Relaxed structures: Fe(110) on TiN(110) (rock salt structure)

The metal film is strained to fit the substrate, and the learned potential PET-MAD placed it. DFT then relaxed the substrate's upper half and the film's two nearest planes, with the rest of the film rigid.

The strained film alone (36 Fe atoms), relaxed in r2SCAN+rVV10:
36
Lattice="5.9753 4.2251 0 -5.9753 4.2251 0 0 0 26.0125" pbc="T T F"
Fe 0.76 1.1 15.123
Fe -1.232 2.508 15.123
Fe 1.424 3.447 15.123
Fe -3.224 3.917 15.123
Fe 4.079 4.386 15.123
Fe -0.568 4.856 15.123
Fe 2.088 5.794 15.123
Fe -2.56 6.264 15.123
Fe 0.096 7.203 15.123
Fe -0.569 0.633 17.148
Fe 2.086 1.572 17.148
Fe -2.561 2.042 17.148
Fe 0.095 2.98 17.148
Fe -4.553 3.45 17.148
Fe 2.75 3.919 17.148
Fe -1.897 4.389 17.148
Fe 0.759 5.328 17.148
Fe -1.233 6.736 17.148
Fe 0.754 1.114 19.188
Fe -1.237 2.523 19.188
Fe 1.418 3.462 19.188
Fe -3.229 3.931 19.188
Fe 4.074 4.4 19.188
Fe -0.573 4.87 19.188
Fe 2.082 5.809 19.188
Fe -2.565 6.278 19.188
Fe 0.091 7.217 19.188
Fe -0.573 0.645 21.206
Fe 2.082 1.584 21.206
Fe -2.565 2.053 21.206
Fe 0.09 2.992 21.206
Fe -4.557 3.461 21.206
Fe 2.746 3.931 21.206
Fe -1.901 4.4 21.206
Fe 0.754 5.339 21.206
Fe -1.237 6.748 21.206

The substrate's slab alone (24 N and 24 Ti atoms), relaxed in r2SCAN+rVV10:
48
Lattice="5.9753 4.2251 0 -5.9753 4.2251 0 0 0 26.0125" pbc="T T F"
N -4.482 4.226 5.5
N -1.494 4.226 5.5
N 1.493 4.226 5.5
N 4.481 4.226 5.5
Ti -1.494 2.112 5.639
Ti 1.494 2.112 5.639
Ti -1.494 6.337 5.639
Ti 1.494 6.337 5.639
Ti -0.001 0 6.859
N -2.988 2.112 6.949
N 0 2.112 6.949
N 2.987 2.112 6.949
Ti -2.988 4.225 6.859
Ti -0.001 4.225 6.859
Ti 2.987 4.225 6.859
N 0 6.338 6.949
Ti -1.494 2.113 8.447
Ti 1.494 2.113 8.447
N -4.481 4.225 8.447
N -1.494 4.225 8.447
N 1.494 4.225 8.447
N 4.481 4.225 8.447
Ti -1.494 6.338 8.447
Ti 1.494 6.338 8.447
N -2.988 2.113 9.945
N 0 2.112 9.945
N 2.988 2.113 9.945
N 0 6.338 9.945
Ti 0 -0.001 9.968
Ti -2.988 4.226 9.97
Ti -0.001 4.225 9.968
Ti 2.988 4.226 9.968
Ti -1.494 2.113 11.541
Ti 1.495 2.113 11.539
N -4.481 4.225 11.458
N -1.494 4.226 11.458
N 1.494 4.225 11.456
N 4.481 4.225 11.459
Ti -1.494 6.338 11.542
Ti 1.494 6.337 11.539
Ti -5.974 4.224 12.763
Ti -2.987 4.226 12.77
Ti 0.001 4.223 12.764
Ti 2.985 4.229 12.769
N 0.001 2.115 12.899
N 2.987 2.115 12.901
N 0 6.336 12.898
N 2.987 6.334 12.902
